Relaxed structures from a DFT study of randomly placed interstitial C atoms in NiSi (Pnma); 12.0 per 100 lattice sites, begun on the site that a learned potential chose

They can include metastable forms, forms that only their symmetry keeps from distorting, and reference structures, such as a clean host or a free molecule. Many lattices were held, and may come from another functional. Learned potentials proposed many of the starting structures, and made any amorphous part.

A periodic cell (23 C, 96 Ni and 96 Si atoms), relaxed in PBEsol with the lattice free:
215
Lattice="-0.1091 6.6693 -11.3995 -10.725 -6.7489 -5.8455 -10.6358 6.7681 5.6596" pbc="T T T"
Ni -10.864 -0.926 -15.376
Si -12.389 0.83 -14.893
Si -9.226 2.322 -14.149
Si -14.171 2.607 -13.929
Ni -5.712 3.743 -13.646
C -8.922 4.045 -13.539
Ni -10.893 4.312 -13.451
Ni -10.761 0.86 -13.328
Ni -16.072 4.087 -13.221
Ni -13.176 0.793 -12.675
Ni -8.218 0.811 -12.723
Ni -13.34 4.338 -12.707
Ni -7.598 4.443 -12.287
Si -11.718 2.606 -12.146
Si -11.588 -0.842 -11.982
Si -6.64 2.387 -12.02
C -5.719 4.848 -11.984
Si -17.244 5.798 -11.978
Si -11.705 5.902 -11.946
Si -6.642 6.458 -11.485
Ni -19.603 5.828 -11.441
Si -9.736 4.164 -11.316
Si -15.016 4.194 -11.156
Ni -8.861 6.248 -11.166
Si -14.839 0.7 -11.124
Si -9.854 0.908 -11.104
Si -9.757 -2.517 -10.976
Ni -13.332 2.511 -10.571
Si -4.517 4.441 -10.644
Ni -8.244 -0.689 -10.461
C -15.36 2.428 -10.516
Ni -13.517 5.847 -10.499
Ni -13.302 -0.917 -10.416
Ni -8.266 2.537 -10.429
Ni -2.72 6.001 -10.292
C -18.028 5.916 -10.149
Ni -10.843 2.619 -9.897
Ni -10.77 -0.805 -9.771
Ni -5.691 2.46 -9.836
Ni -10.923 5.689 -9.847
Ni -16.006 5.822 -9.812
Si -9.624 7.804 -9.815
C -7.371 5.975 -9.607
Ni -5.327 6.273 -9.507
Si -12.26 -2.664 -9.32
Si -17.91 7.579 -9.281
C -7.928 8.888 -9.317
Si -12.44 0.855 -9.244
Si -12.56 4.165 -9.232
Si -7.3 0.945 -9.068
Si -17.839 4.38 -9.092
Ni -16.525 2.57 -8.955
Si -7.16 4.119 -9.031
Si -12.412 7.363 -9.042
Si -1.553 4.132 -8.879
Si -3.635 2.477 -8.514
Si -9.012 5.72 -8.498
Si -6.886 7.564 -8.508
Si -14.502 9.133 -8.449
Si -14.37 5.954 -8.253
Si -14.221 -1.022 -8.189
Si -9.097 -0.789 -8.205
Si -14.405 2.455 -8.247
Si -9.245 2.561 -8.242
Si -19.872 5.878 -8.151
Ni -5.157 4.121 -8.119
Si -3.566 5.974 -8.129
C -3.131 4.203 -7.866
Ni -10.48 7.206 -7.871
Ni -16.154 7.655 -7.799
Ni -10.659 -2.598 -7.738
Ni -10.771 0.846 -7.725
Ni -10.909 4.291 -7.671
Si -9.149 9.154 -7.738
Ni -5.481 1.136 -7.606
Ni -15.836 0.638 -7.51
Ni -21.191 4.11 -7.526
Ni -4.805 7.717 -7.497
Ni -16.047 4.535 -7.428
Ni -13.413 4.194 -7.155
Ni -13.255 -2.733 -7.086
Ni -10.619 10.98 -7.141
Ni -8.039 -2.547 -7.043
Ni -13.349 0.724 -7.037
Ni -8.441 4.24 -6.993
Ni -13.595 7.672 -6.987
Ni -8.046 0.895 -6.866
Ni -18.692 4.312 -6.941
Ni -8.399 7.231 -6.646
C -6.479 7.46 -6.619
Ni -7.846 10.638 -6.63
Ni -13.216 11.323 -6.64
Si -11.653 -4.321 -6.458
Si -11.734 -0.913 -6.508
Si -6.396 -0.863 -6.488
Si -11.896 2.487 -6.467
Si -17.006 2.666 -6.541
Si -6.612 2.905 -6.476
C -11.654 7.568 -6.418
Ni -2.108 4.001 -6.278
Si -17.182 6.107 -6.318
C -5.526 4.388 -6.208
Ni -17.863 0.709 -5.985
Si -12.15 5.799 -6.019
Si -11.945 9.387 -6.009
Si -11.56 12.71 -6.026
Si -6.638 5.802 -5.812
Si -6.245 9.16 -5.826
Si -9.831 -2.579 -5.58
Si -9.925 0.789 -5.558
Si -15.418 7.734 -5.571
Si -4.474 0.936 -5.534
Si -10.204 4.168 -5.503
Ni -14.335 5.777 -5.539
Si -9.789 -5.654 -5.424
Si -14.879 -2.603 -5.434
Si -15.131 0.574 -5.371
Ni -14.01 2.537 -5.441
Si -10.081 7.393 -5.236
C -5.114 -0.763 -5.072
Si -15.619 4.13 -5.079
Si -4.061 4.087 -5.144
Ni -14.016 9.368 -5.141
Si -9.687 10.625 -5.072
Ni -8.293 -0.959 -5.035
Ni -8.116 -4.207 -4.931
Ni -13.385 -0.838 -4.893
C -10.565 2.417 -4.942
Ni -8.32 2.88 -4.853
Ni -13.267 -4.223 -4.819
Ni -18.83 2.624 -4.84
Ni -8.656 5.528 -4.757
Ni -2.344 2.245 -4.61
Ni -8.027 9.252 -4.358
Ni -10.838 -0.905 -4.314
C -4.282 2.374 -4.349
Ni -10.833 -4.085 -4.17
Ni -16.316 2.205 -4.249
Ni -21.297 2.339 -4.201
Ni -16.113 -1.117 -4.093
Si -7.632 0.95 -4.141
C -12.985 6.002 -4.076
Ni -16.364 6.153 -4.08
C -12.398 9.224 -4.096
Ni -10.937 5.668 -3.902
Ni -5.017 5.819 -3.905
C -6.944 5.992 -3.93
C -13.235 2.567 -3.695
Ni -10.453 9.069 -3.727
Si -7.327 -2.584 -3.59
Si -12.454 -2.447 -3.58
Si -17.846 0.694 -3.556
Si -17.942 4.315 -3.642
Si -12.492 0.794 -3.485
Ni -6.008 2.268 -3.516
Ni -6.176 -0.562 -3.41
Si -1.516 0.652 -3.261
Si -7.04 4.228 -3.275
Si -12.768 4.332 -3.206
Si -12.242 7.555 -3.232
Ni -11.164 2.711 -3.14
Si -7.04 7.514 -2.884
Si -9.023 -0.884 -2.827
Si -14.381 -0.869 -2.672
Si -19.656 2.529 -2.67
Si -14.546 6.203 -2.68
Si -3.502 2.32 -2.552
Si -8.965 5.753 -2.515
Si -14.561 2.552 -2.297
Ni -16.212 4.199 -2.277
Si -9.103 2.453 -2.21
Si -8.883 9.212 -2.19
Ni -10.659 0.465 -2.133
Ni -16.073 0.693 -2.025
Ni -7.732 0.67 -1.871
C -14.282 4.549 -1.867
Ni -5.112 3.963 -1.825
Si -4.39 -0.896 -1.721
Ni -10.47 4.444 -1.669
Ni -10.626 7.192 -1.672
Ni -5.195 1.134 -1.609
C -8.551 7.434 -1.618
Ni -18.604 0.999 -1.407
Ni -13.415 0.644 -1.26
Ni -13.358 7.808 -1.314
Ni -7.879 4.189 -1.176
Ni -2.58 0.682 -1.149
Ni -12.693 3.824 -1.085
Si -16.98 2.579 -0.822
Si -11.527 2.041 -0.746
Si -11.375 8.98 -0.559
Si -6.147 5.508 -0.477
Si -6.16 2.647 -0.261
Si -11.595 5.737 -0.266
Ni -13.824 5.623 -0.101
Ni -8.245 2.09 0.051
Si -15.18 0.74 0.153
Ni -13.872 2.523 0.427
Si -9.581 4.145 0.401
Si -9.384 7.357 0.419
Si -4.197 1.024 0.495
C -10.256 2.42 0.529
Ni -7.92 5.537 1.217
Si -15.093 4.399 1.305
Ni -16.246 2.426 1.364
C -12.39 5.854 1.435
Ni -5.056 2.641 1.848
Ni -10.35 5.718 1.887
C -12.753 2.472 1.983
Ni -10.854 2.895 2.335
Si -6.99 3.886 2.501
Si -12.449 4.375 2.553
C -14.281 4.401 3.083
Si -8.692 5.712 3.416
Ni -10.451 7.479 3.889

A periodic cell (23 C, 96 Ni and 96 Si atoms), relaxed in PBEsol with the lattice free:
215
Lattice="0.0822 -0.0102 -11.4299 -10.5299 -10.1978 0.066 -10.6408 10.311 0.084" pbc="T T T"
Si -4.144 -2.457 -11.385
Ni -14.344 2.19 -11.276
Si -12.165 2.292 -11.268
C -11.207 3.863 -11.343
Si -11.51 -0.992 -11.154
Si -14.908 -5.882 -11.069
Si -14.577 -0.014 -11.11
Si -14.888 4.387 -11.097
Si -11.494 5.764 -11.088
Si -9.025 -5.849 -11.011
Si -9.559 0.844 -11.015
Si -3.975 1.141 -11.033
Si -9.204 -2.469 -10.927
Si -15.052 -2.699 -10.818
Si -9.382 4.239 -10.819
Si -9.538 7.743 -10.845
Si -19.987 0.906 -10.684
Ni -2.578 -0.826 -10.485
Ni -12.91 -7.394 -10.441
Ni -13.34 -4.276 -10.448
Ni -7.929 2.324 -10.268
Ni -18.394 2.615 -10.298
Ni -7.854 6.008 -10.272
Ni -7.603 -4.082 -10.216
Ni -13.505 6.146 -10.207
Ni -18.492 -0.856 -10.096
C -9.716 -0.844 -10.064
Ni -5.072 -0.661 -10.13
Ni -7.697 -0.458 -10.115
Ni -13.36 -1.555 -10.003
C -9.867 6.02 -10.044
Ni -10.249 -7.453 -9.869
Ni -10.107 -4.217 -9.869
Ni -5.13 2.719 -9.773
Ni -15.937 -4.457 -9.653
Ni -5.221 -4.472 -9.725
Ni -10.406 2.614 -9.663
C -13.172 2.352 -9.574
Ni -10.594 9.387 -9.639
Ni -15.93 -0.706 -9.492
Si -1.466 0.955 -9.455
Ni -16.032 2.803 -9.534
Si -11.836 -5.734 -9.379
Si -7.019 4.128 -9.171
Si -6.529 -2.321 -9.136
Si -6.855 -5.926 -9.046
Si -11.916 -3.122 -9.009
Si -17.497 0.946 -9.005
Si -6.418 0.955 -9.011
Si -17.364 -2.546 -8.907
Si -12.307 3.932 -8.942
Si -12.415 7.979 -8.895
Ni -11.422 -0.916 -8.671
Ni -4.26 -2.387 -8.589
Ni -11.507 5.943 -8.621
Si -12.381 1.067 -8.429
Si -3.135 2.844 -8.355
Si -13.947 -4.313 -8.263
Si -3.457 -0.371 -8.306
Si -8.709 -7.585 -8.159
Ni -15.19 -2.542 -8.178
Si -9.186 -0.765 -8.156
Si -8.535 -4.126 -8.145
Si -8.849 2.325 -8.093
Si -9.265 5.926 -8.139
Ni -10.201 -9.25 -8.011
Si -19.479 -0.795 -7.996
Si -14.003 -0.74 -7.988
Si -14.393 2.651 -8.005
Si -14.121 5.927 -8.008
Ni -10.179 -5.727 -7.928
C -8.117 -5.893 -7.575
Ni -10.505 3.902 -7.558
Ni -5.398 4.09 -7.586
Ni -4.623 1.469 -7.485
Ni -10.315 -2.824 -7.403
Ni -15.941 0.833 -7.398
Ni -10.66 7.958 -7.368
C -13.892 -5.822 -7.283
C -5.907 -2.243 -7.305
Ni -10.548 1.034 -7.262
Ni -15.765 4.381 -7.342
C -6.448 0.796 -7.172
C -13.936 0.97 -7.159
Ni -2.195 1.072 -7.103
Ni -7.999 4.164 -7.062
Ni -7.918 -2.289 -6.953
Ni -8.156 7.598 -6.967
C -16.69 -2.578 -6.908
Ni -12.971 -2.608 -6.892
Ni -18.451 0.949 -6.78
Ni -13.23 4.274 -6.783
Ni -2.476 -2.292 -6.74
Ni -8.274 0.603 -6.513
Si -6.426 5.806 -6.451
C -10.919 -9.226 -6.271
Si -5.974 -3.844 -6.344
Si -6.684 2.451 -6.264
Si -11.713 6.083 -6.254
Si -11.396 -1.111 -6.154
Si -6.183 -0.758 -6.189
C -10.745 -6.041 -6.138
Si -17.09 -0.816 -6.141
Si -16.824 2.516 -6.074
Si -0.937 -0.807 -5.996
Si -11.681 2.834 -6.028
Ni -7.165 -5.707 -5.882
Si -11.105 -4.197 -5.868
Ni -12.787 -5.525 -5.75
Si -11.639 -7.583 -5.658
Si -15.093 -2.349 -5.72
Ni -12.439 0.831 -5.654
C -4.88 2.654 -5.734
Si -14.976 -5.635 -5.496
Si -3.959 0.806 -5.455
Si -9.767 4.15 -5.392
Si -14.672 0.757 -5.311
Si -9.341 -2.51 -5.232
Si -15.009 4.133 -5.205
Ni -8.236 5.795 -5.223
Si -9.68 7.758 -5.233
Si -3.903 -2.534 -5.013
Si -9.853 0.727 -4.973
Si -20.033 0.982 -5.022
C -10.261 5.951 -5.024
Si -9.245 -5.886 -4.863
Ni -13.302 -1.242 -4.652
Ni -13.317 5.625 -4.657
Ni -13.899 -3.763 -4.557
Ni -8.253 2.631 -4.608
Ni -3.291 2.793 -4.639
Ni -18.598 -0.802 -4.452
Ni -7.682 -1.129 -4.417
Ni -18.363 2.581 -4.363
Ni -13.366 2.752 -4.385
Ni -5.153 -4.222 -4.293
Ni -7.641 -3.859 -4.291
Ni -2.575 -0.733 -4.343
C -12.092 -4.457 -4.137
Ni -16.33 -4.392 -4.096
Ni -15.943 -0.78 -4.068
Ni -5.159 -0.59 -4.138
Ni -15.817 2.179 -3.954
Ni -5.711 2.84 -3.965
Ni -10.586 -1.153 -3.893
Ni -10.785 2.52 -3.909
C -12.081 -7.665 -3.807
Ni -10.556 9.421 -3.771
Ni -10.096 -7.682 -3.676
Ni -10.171 -4.006 -3.735
Si -7.138 0.891 -3.549
C -7.693 6.165 -3.479
Si -6.507 -5.96 -3.395
Si -12.26 0.602 -3.41
Si -7.315 4.285 -3.275
Ni -11.141 6.18 -3.328
Si -12.271 -2.724 -3.182
Si -12.162 4.179 -3.16
Si -11.959 -5.961 -3.079
Si -6.239 -2.48 -3.126
Si -17.486 -2.351 -3.105
Si -17.503 0.82 -3.139
Si -1.338 0.845 -3.1
Si -12.242 8.056 -2.9
Ni -14.904 4.279 -2.776
Ni -3.976 -2.275 -2.585
Si -14.173 -1.027 -2.532
Si -3.939 2.984 -2.479
Si -14.752 -3.939 -2.422
Si -8.787 -0.857 -2.376
Si -3.641 -0.093 -2.425
Si -9.116 2.672 -2.408
Si -13.551 6.054 -2.408
Si -8.501 -7.722 -2.21
Si -8.502 -3.983 -2.207
Si -19.354 -0.774 -2.199
Si -14.172 2.268 -2.232
Ni -10.422 0.684 -2.068
Si -9.036 6.083 -2.147
Ni -5.605 1.229 -2.027
Ni -9.821 -5.813 -1.878
Ni -5.546 4.383 -1.806
Ni -10.167 -9.381 -1.567
Ni -15.765 0.676 -1.644
Ni -10.477 4.34 -1.638
Ni -10.378 7.816 -1.586
Ni -10.76 -2.334 -1.493
Ni -15.881 -2.172 -1.529
C -5.513 -2.826 -1.357
C -3.736 1.479 -1.445
Ni -7.562 -5.878 -1.261
C -11.648 -5.836 -1.274
Ni -13.551 -5.485 -1.27
C -8.728 -2.378 -1.292
Ni -13.102 0.542 -1.293
C -16.256 4.266 -1.27
Ni -8.022 1.1 -1.192
Ni -13.279 -2.63 -1.013
Ni -7.983 4.245 -1.025
Ni -13.06 4.268 -0.982
Ni -18.358 0.897 -0.872
Ni -1.98 0.941 -0.857
Ni -18.43 -2.404 -0.843
Ni -12.769 7.474 -0.733
Si -11.099 -7.471 -0.54
Si -6.101 -4.353 -0.477
Si -6.313 -0.126 -0.487
Si -6.395 6.058 -0.506
Si -11.535 -4.177 -0.366
Si -16.695 2.551 -0.386
Si -6.377 2.692 -0.429
Si -11.436 9.378 -0.352
C -11.366 0.772 -0.32
Ni -7.022 -2.158 -0.221
Si -16.942 -0.73 -0.177

A periodic cell (23 C, 96 Ni and 96 Si atoms), relaxed in PBEsol with the lattice free:
215
Lattice="5.4987 0.2161 -11.5237 10.7447 6.4885 5.5173 5.4585 -13.3124 0.2394" pbc="T T T"
Ni 7.724 -3.74 -11.169
Si 6.577 -1.834 -11.076
C 11.941 -10.692 -10.458
Ni 8.12 -7.284 -10.381
Ni 8.407 -0.623 -10.267
Ni 5.09 -0.673 -9.773
Ni 10.699 -7.278 -9.7
C 8.561 -4.031 -9.447
Ni 10.908 -0.945 -9.417
Ni 10.601 -4.249 -9.156
Ni 10.5 -10.616 -9.107
Si 14.457 -9.078 -9.06
Si 9.042 -8.847 -9.01
Si 9.044 -5.812 -8.899
Si 9.201 -2.365 -8.837
Si 9.22 0.775 -8.58
Si 6.957 -0.765 -8.487
Si 7.065 -4.012 -8.276
Si 12.474 -7.438 -8.216
Si 12.549 2.606 -8.19
Si 12.557 -10.752 -8.05
Si 7.152 -7.238 -8.019
Si 12.436 -4.435 -7.993
Si 12.614 -0.975 -7.857
Ni 5.348 0.712 -7.724
Ni 16.21 -8.791 -7.568
Ni 13.935 0.854 -7.561
Ni 16.189 -5.688 -7.492
C 13.039 -2.766 -7.492
C 6.999 -2.321 -7.473
Ni 10.768 -8.69 -7.447
Ni 5.055 -2.008 -7.391
C 7.42 0.799 -7.42
Ni 11.173 0.827 -7.394
Ni 10.796 -5.971 -7.342
Ni 10.99 -2.635 -7.324
Ni 13.206 4.572 -7.317
Si 9.654 -10.545 -6.972
Ni 13.559 -8.964 -6.899
Ni 8.119 -8.833 -6.776
Ni 8.139 -5.605 -6.767
Ni 13.522 -5.928 -6.679
Ni 8.657 -2.674 -6.561
C 15.828 -2.427 -6.569
Si 9.919 2.844 -6.544
Si 15.377 -0.602 -6.356
Si 15.026 2.455 -6.418
Si 15.093 5.724 -6.37
Si 15.256 -7.344 -6.146
Si 15.23 -4.193 -6.059
Ni 9.062 0.746 -6.116
Si 9.98 -4.348 -5.976
Si 9.777 -7.391 -5.895
Ni 13.918 -2.355 -5.86
Si 4.207 -0.488 -5.938
C 9.954 -11.917 -5.766
Si 10.105 -1.164 -5.807
Ni 12.699 2.342 -5.845
Ni 13.061 -0.166 -5.653
Si 6.593 -2.539 -5.557
Si 17.357 0.83 -5.614
Si 11.699 4.44 -5.625
Si 6.852 0.698 -5.515
Si 11.814 -9.015 -5.421
Si 17.203 -5.722 -5.356
Si 6.321 -5.571 -5.405
Si 17.241 -2.482 -5.274
Si 6.46 -8.978 -5.198
Si 11.847 -5.876 -5.183
Si 11.896 -2.821 -5.113
Ni 8.125 2.811 -5.076
Si 11.212 0.831 -4.983
Ni 8.516 -10.787 -4.942
Ni 18.739 -7.379 -4.688
Ni 7.895 -7.179 -4.743
Ni 18.857 -4.15 -4.725
Ni 13.538 -7.429 -4.616
Ni 8.092 -4.228 -4.588
Ni 8.179 -1.077 -4.563
C 11.618 -1.037 -4.571
C 14.542 -0.814 -4.558
Ni 13.524 -4.33 -4.48
C 14.137 2.528 -4.469
Ni 11.019 -10.985 -4.41
Ni 16.157 2.399 -4.385
Ni 10.704 2.893 -4.286
Ni 5.336 -7.22 -4.152
Ni 5.712 -0.978 -4.224
C 6.687 -10.483 -4.113
Ni 16.453 -0.586 -4.135
Ni 5.427 -3.964 -4.047
Ni 16.148 -7.34 -3.936
Ni 16.186 -4.174 -3.923
C 3.771 -0.652 -3.908
Ni 10.766 -7.297 -3.779
Ni 10.83 -4.347 -3.767
Si 8.925 1.146 -3.742
Si 14.375 4.258 -3.666
Si 14.491 0.822 -3.582
Si 14.566 -2.411 -3.492
Si 14.597 -9.008 -3.3
Si 19.727 -5.845 -3.348
Si 9.211 -2.714 -3.264
Si 3.907 -2.447 -3.28
C 9.411 -10.826 -3.221
Ni 12.325 -9.159 -3.241
Si 9.049 -5.872 -3.229
Si 14.545 -5.83 -3.189
Si 4.546 0.802 -2.912
Si 12.658 2.578 -2.892
Si 2.054 -0.519 -2.762
Si 11.817 -0.919 -2.694
Si 10.138 -9.218 -2.628
Si 7.012 -7.284 -2.636
Ni 10.97 1.224 -2.569
Si 7.685 -10.659 -2.47
Ni 5.959 -9.244 -2.524
Si 17.922 -4.091 -2.49
Si 7.132 -0.914 -2.487
Si 17.787 -7.438 -2.429
Si 7.174 -4.173 -2.409
Si 12.524 -7.178 -2.276
Si 12.645 -4.127 -2.296
Ni 9.485 -0.616 -2.275
C 7.746 0.842 -2.194
Ni 16.215 0.962 -2.069
Si 7.096 2.57 -2.002
Ni 10.83 4.049 -1.97
Ni 5.393 -5.79 -1.87
Ni 16.269 -2.536 -1.898
Ni 5.631 -2.532 -1.77
Ni 16.235 -5.578 -1.681
C 7.35 -12.241 -1.594
Ni 10.792 -5.724 -1.616
Ni 10.824 -2.831 -1.567
Ni 13.437 0.689 -1.555
Ni 13.397 -2.068 -1.494
Ni 13.416 4.227 -1.479
Ni 8.127 -8.679 -1.235
Ni 18.715 -5.814 -1.225
Ni 3.037 -2.161 -1.162
Ni 5.985 0.793 -1.175
Ni 13.735 -8.932 -1.109
Ni 7.993 -5.971 -1.102
Ni 8.188 -2.429 -1.097
Ni 13.75 -5.805 -1
C 4.878 -9.277 -0.836
C 10.102 -9.124 -0.752
Si 15.205 -0.738 -0.814
Ni 3.587 0.645 -0.831
C 10.241 0.737 -0.846
Si 15.05 2.541 -0.814
Si 4.345 -4.085 -0.589
Si 14.91 -3.84 -0.644
Si 15.479 -7.448 -0.519
Si 9.66 2.56 -0.513
Si 4.32 -7.506 -0.416
Si 9.444 -4.277 -0.392
Ni 8.268 0.462 -0.38
Si 9.648 -7.279 -0.229
Si 9.839 -1.19 -0.082
Si 4.818 -1.047 -0.148
Si 4.631 -11.022 0.108
Si 10.169 -10.808 0.133
Si 11.798 -8.745 0.102
Si 11.835 4.036 0.146
Si 6.954 -12.558 0.288
Si 6.496 -9.219 0.253
Si 6.18 -6.048 0.321
Si 11.826 0.766 0.253
Si 11.854 -5.644 0.387
Si 12.014 -2.482 0.439
Ni 7.275 2.648 0.383
Si 17.026 -5.574 0.498
Si 6.623 -2.542 0.546
Ni 12.931 5.97 0.463
C 5.784 -4.221 0.646
Ni 13.506 -0.792 0.807
Ni 13.525 2.455 0.862
Ni 7.776 -7.528 1.145
Ni 13.861 -7.544 1.072
Si 6.486 0.591 1.137
C 11.944 -7.291 1.236
Ni 7.747 -4.552 1.164
Ni 13.809 -4.572 1.177
C 9.141 2.6 1.319
C 11.939 -4.03 1.532
Ni 8.38 -11.323 1.602
Ni 8.162 -0.992 1.57
Ni 11.152 2.512 1.606
Ni 16.245 -7.599 1.713
Si 14.755 -2.584 1.714
Ni 10.128 -4.596 1.774
Ni 10.974 -0.808 1.754
Ni 10.193 -7.452 1.989
Si 9.389 0.906 2.046
Ni 5.24 2.297 2.103
Si 14.475 0.805 2.155
Si 9.303 4.149 2.345
Si 14.748 -6.127 2.497
Si 8.847 -2.888 2.536
Si 8.728 -6.012 2.687
Si 12.288 -7.417 3.107
Si 12.693 -1.094 3.129
Ni 11.069 -2.882 3.232
Si 12.586 -4.475 3.316
Si 12.651 2.474 3.268
Ni 14.818 -4.141 3.44
Ni 11.405 4.424 3.633
Ni 11.03 0.697 3.788
Ni 16.151 -6.275 4.187
C 9.623 3.872 4.232
Ni 13.612 0.608 4.353
Ni 13.541 -6.095 4.66
Ni 13.39 -2.664 4.677
